Relaxed structures: R-3m CuGaO2(01-12) on I4/mcm Ba3TiS5(001)

4 cells of CuGaO2(01-12) on 1 of Ba3TiS5(001), with [4-1-3-1] along [100]; the film is strained by +0.7% and −0.3% in the plane and +0.0% along its normal. The learned potential PET-MAD placed the film on the substrate, for up to three pairs of terminations. DFT then relaxed up to 6 Å on each side of the interface, with the rest of the substrate held and the rest of the film rigid, and the same atoms of each slab alone.

The interface (18 Ba, 36 Cu, 36 Ga, 72 O, 30 S and 6 Ti atoms), relaxed in r2SCAN+rVV10:
198
Lattice="8.4275 0 0 0 8.4275 0 0 0 57.6" pbc="T T F"
S 3.976 4.101 6.805
Ba 3.47 6.873 7.081
Ba 1.348 3.05 7.193
S 2.66 0.915 8.945
S 1.265 5.568 8.986
S 7.304 2.8 9.132
S 5.559 7.115 9.196
Ti 0.041 4.239 10.373
Ba 4.325 4.189 10.396
Ti 4.16 8.4 10.379
Ba 8.389 0.002 10.685
S 5.363 1.309 11.738
S 1.359 3.022 11.739
S 7.19 5.414 11.808
S 2.994 7.146 11.819
S 0 0 13.873
Ba 2.854 1.36 13.873
Ba 7.067 2.854 13.873
S 4.214 4.214 13.873
Ba 1.36 5.574 13.873
Ba 5.574 7.067 13.873
S 5.47 1.257 15.981
S 1.257 2.957 15.981
S 7.171 5.47 15.981
S 2.957 7.171 15.981
Ba 0 0 17.34
Ti 4.214 0 17.34
Ti 0 4.214 17.34
Ba 4.214 4.214 17.34
S 2.957 1.257 18.699
S 7.171 2.957 18.699
S 1.257 5.47 18.699
S 5.47 7.171 18.699
S 0 0 20.807
Ba 5.574 1.36 20.807
Ba 1.36 2.854 20.807
S 4.214 4.214 20.807
Ba 7.067 5.574 20.807
Ba 2.854 7.067 20.807
S 2.968 1.258 22.875
S 7.238 2.991 22.866
S 1.328 5.438 22.921
S 5.35 7.138 22.938
Ba 8.395 8.42 24.016
Ba 4.3 4.189 24.066
Ti 4.146 0.021 24.343
Ti 0.057 4.204 24.313
S 5.543 1.365 25.458
S 7.24 5.594 25.51
S 1.394 2.972 25.699
S 2.663 7.498 25.792
Ba 1.107 5.385 27.621
Ba 3.479 1.579 27.676
S 4.071 4.615 28.255
O 7.913 6.465 30.041
O 5.749 0.16 30.092
O 1.46 4.38 30.148
O 3.647 2.148 30.235
Ga 3.456 4.149 30.383
Cu 6.664 5.171 30.625
Cu 4.464 7.357 30.666
Ga 7.5 8.207 30.728
Ga 5.453 1.921 30.786
Cu 0.262 3.116 30.754
Ga 1.204 6.126 30.848
Cu 2.408 0.947 30.867
O 7.448 1.776 31.129
O 5.412 3.877 31.145
O 3.173 6.097 31.144
O 1.076 8.119 31.157
O 3.127 3.829 32.512
O 7.317 8.01 32.635
O 5.232 1.674 32.669
O 0.977 5.916 32.704
Ga 7.148 1.514 33.113
Cu 1.878 2.583 33.071
Ga 4.998 3.618 33.066
Ga 2.936 5.692 33.079
Ga 0.813 7.846 33.131
Cu 3.976 0.426 33.171
Cu 8.158 4.658 33.185
Cu 6.07 6.764 33.155
O 0.622 1.32 33.62
O 6.915 3.396 33.635
O 4.821 5.511 33.628
O 2.706 7.612 33.633
O 6.804 1.16 35.035
O 4.681 3.275 35.02
O 2.583 5.376 35.025
O 0.468 7.497 35.041
Ga 0.271 0.967 35.553
Cu 3.434 2.018 35.552
Ga 6.592 3.073 35.553
Cu 1.327 4.124 35.552
Ga 4.485 5.18 35.553
Cu 7.648 6.231 35.552
Ga 2.378 7.287 35.553
Cu 5.541 8.338 35.552
O 2.174 0.769 36.082
O 0.067 2.876 36.082
O 6.388 4.982 36.082
O 4.281 7.089 36.082
O 8.369 0.627 37.482
O 6.262 2.734 37.482
O 4.155 4.841 37.482
O 2.049 6.948 37.482
Ga 1.841 0.43 38.01
Cu 5.004 1.481 38.01
Ga 8.162 2.537 38.01
Cu 2.897 3.588 38.01
Ga 6.055 4.644 38.01
Cu 0.791 5.695 38.01
Ga 3.948 6.75 38.01
Cu 7.111 7.801 38.01
O 3.744 0.232 38.539
O 1.637 2.339 38.539
O 7.958 4.446 38.539
O 5.851 6.553 38.539
O 1.512 0.091 39.939
O 7.832 2.197 39.939
O 5.726 4.304 39.939
O 3.619 6.411 39.939
Cu 6.575 0.944 40.467
Ga 1.305 2 40.467
Cu 4.468 3.051 40.467
Ga 7.625 4.107 40.467
Cu 2.361 5.158 40.467
Ga 5.518 6.214 40.467
Cu 0.254 7.265 40.467
Ga 3.411 8.321 40.467
O 3.208 1.802 40.997
O 1.101 3.909 40.997
O 7.421 6.016 40.997
O 5.314 8.123 40.997
O 0.975 1.661 42.396
O 7.296 3.768 42.396
O 5.189 5.875 42.396
O 3.082 7.981 42.396
Cu 8.145 0.408 42.924
Ga 2.875 1.464 42.924
Cu 6.038 2.514 42.924
Ga 0.768 3.57 42.924
Cu 3.931 4.621 42.924
Ga 7.089 5.677 42.924
Cu 1.824 6.728 42.924
Ga 4.982 7.784 42.924
O 4.778 1.266 43.454
O 2.671 3.373 43.454
O 0.564 5.479 43.454
O 6.885 7.586 43.454
O 2.546 1.124 44.853
O 0.439 3.231 44.853
O 6.759 5.338 44.853
O 4.652 7.445 44.853
Ga 4.445 0.927 45.381
Cu 7.608 1.978 45.381
Ga 2.338 3.034 45.381
Cu 5.501 4.085 45.381
Ga 0.231 5.141 45.381
Cu 3.395 6.192 45.381
Ga 6.552 7.247 45.381
Cu 1.288 8.299 45.381
O 6.348 0.729 45.911
O 4.241 2.836 45.911
O 2.134 4.943 45.911
O 0.028 7.05 45.911
O 4.109 0.593 47.306
O 2.002 2.7 47.306
O 8.323 4.807 47.306
O 6.216 6.914 47.306
Ga 5.999 0.377 47.846
Cu 0.748 1.443 47.78
Ga 3.892 2.484 47.846
Cu 7.069 3.55 47.78
Ga 1.785 4.591 47.846
Cu 4.962 5.657 47.78
Ga 8.106 6.698 47.846
Cu 2.855 7.764 47.78
O 7.92 0.191 48.283
O 5.813 2.298 48.283
O 3.706 4.404 48.283
O 1.599 6.511 48.283
O 5.723 0.104 49.824
O 3.616 2.211 49.824
O 1.51 4.318 49.824
O 7.83 6.425 49.824
Ga 7.741 0.01 50.197
Cu 2.328 0.916 50.215
Ga 5.635 2.117 50.197
Cu 0.221 3.023 50.215
Ga 3.528 4.224 50.197
Cu 6.542 5.13 50.215
Ga 1.421 6.331 50.197
Cu 4.435 7.237 50.215
O 7.398 1.774 50.788
O 5.292 3.881 50.788
O 3.185 5.987 50.788
O 1.078 8.094 50.788

The strained slab of R-3m CuGaO2(01-12) alone (36 Cu, 36 Ga and 72 O atoms), relaxed in r2SCAN+rVV10:
144
Lattice="8.4275 0 0 0 8.4275 0 0 0 34.56" pbc="T T F"
O 5.74 0.113 6.972
O 3.633 2.22 6.972
O 1.526 4.327 6.972
O 7.847 6.434 6.972
Cu 2.386 0.972 7.537
Cu 0.279 3.079 7.537
Cu 6.6 5.186 7.537
Cu 4.493 7.293 7.537
Ga 5.4 1.88 7.551
Ga 3.293 3.986 7.551
Ga 1.186 6.093 7.551
Ga 7.507 8.2 7.551
O 7.418 1.791 7.923
O 5.311 3.897 7.923
O 3.204 6.004 7.923
O 1.097 8.111 7.923
O 5.219 1.699 9.461
O 3.112 3.806 9.461
O 1.005 5.912 9.461
O 7.326 8.019 9.461
Ga 7.14 1.513 9.907
Ga 5.033 3.62 9.907
Ga 2.926 5.727 9.907
Ga 0.819 7.834 9.907
Cu 3.967 0.447 9.968
Cu 1.86 2.554 9.968
Cu 8.181 4.66 9.968
Cu 6.074 6.767 9.968
O 0.604 1.299 10.436
O 6.925 3.405 10.436
O 4.818 5.512 10.436
O 2.711 7.619 10.436
O 6.794 1.167 11.84
O 4.687 3.274 11.84
O 2.58 5.38 11.84
O 0.473 7.487 11.84
Ga 0.269 0.965 12.364
Cu 3.432 2.016 12.364
Ga 6.589 3.072 12.364
Cu 1.325 4.123 12.364
Ga 4.482 5.179 12.364
Cu 7.646 6.23 12.364
Ga 2.376 7.285 12.364
Cu 5.539 8.337 12.364
O 2.172 0.767 12.894
O 0.065 2.874 12.894
O 6.385 4.981 12.894
O 4.279 7.088 12.894
O 8.367 0.626 14.293
O 6.26 2.733 14.293
O 4.153 4.839 14.293
O 2.046 6.946 14.293
Ga 1.839 0.428 14.821
Cu 5.002 1.479 14.821
Ga 8.16 2.535 14.821
Cu 2.895 3.586 14.821
Ga 6.053 4.642 14.821
Cu 0.788 5.693 14.821
Ga 3.946 6.749 14.821
Cu 7.109 7.8 14.821
O 3.742 0.231 15.351
O 1.635 2.337 15.351
O 7.956 4.444 15.351
O 5.849 6.551 15.351
O 1.51 0.089 16.75
O 7.83 2.196 16.75
O 5.723 4.303 16.75
O 3.616 6.41 16.75
Cu 6.572 0.943 17.278
Ga 1.302 1.999 17.279
Cu 4.466 3.05 17.278
Ga 7.623 4.106 17.279
Cu 2.359 5.157 17.278
Ga 5.516 6.212 17.279
Cu 0.252 7.263 17.278
Ga 3.409 8.319 17.279
O 3.205 1.801 17.808
O 1.098 3.908 17.808
O 7.419 6.014 17.808
O 5.312 8.121 17.808
O 0.973 1.659 19.207
O 7.294 3.766 19.207
O 5.187 5.873 19.207
O 3.08 7.98 19.207
Cu 8.143 0.406 19.735
Ga 2.873 1.462 19.736
Cu 6.036 2.513 19.735
Ga 0.766 3.569 19.736
Cu 3.929 4.62 19.735
Ga 7.086 5.676 19.736
Cu 1.822 6.727 19.735
Ga 4.98 7.783 19.736
O 4.776 1.264 20.265
O 2.669 3.371 20.265
O 0.562 5.478 20.265
O 6.882 7.585 20.265
O 2.543 1.123 21.665
O 0.436 3.23 21.665
O 6.757 5.337 21.665
O 4.65 7.443 21.665
Ga 4.443 0.925 22.193
Cu 7.606 1.976 22.193
Ga 2.336 3.032 22.193
Cu 5.499 4.083 22.193
Ga 0.229 5.139 22.193
Cu 3.392 6.19 22.193
Ga 6.55 7.246 22.193
Cu 1.286 8.297 22.193
O 6.346 0.728 22.722
O 4.239 2.834 22.722
O 2.132 4.941 22.722
O 0.025 7.048 22.722
O 4.107 0.592 24.117
O 2 2.699 24.117
O 8.32 4.805 24.117
O 6.214 6.912 24.117
Cu 0.746 1.442 24.591
Cu 7.067 3.549 24.591
Cu 4.96 5.655 24.591
Cu 2.853 7.762 24.591
Ga 5.997 0.376 24.657
Ga 3.89 2.482 24.657
Ga 1.783 4.589 24.657
Ga 8.104 6.696 24.657
O 7.918 0.189 25.095
O 5.811 2.296 25.095
O 3.704 4.403 25.095
O 1.597 6.51 25.095
O 5.721 0.103 26.636
O 3.614 2.21 26.636
O 1.507 4.317 26.636
O 7.828 6.424 26.636
Ga 7.739 0.009 27.009
Cu 2.326 0.915 27.027
Ga 5.633 2.115 27.009
Cu 0.219 3.022 27.027
Ga 3.526 4.222 27.009
Cu 6.54 5.129 27.027
Ga 1.419 6.329 27.009
Cu 4.433 7.235 27.027
O 7.396 1.772 27.6
O 5.289 3.879 27.6
O 3.182 5.986 27.6
O 1.076 8.093 27.6
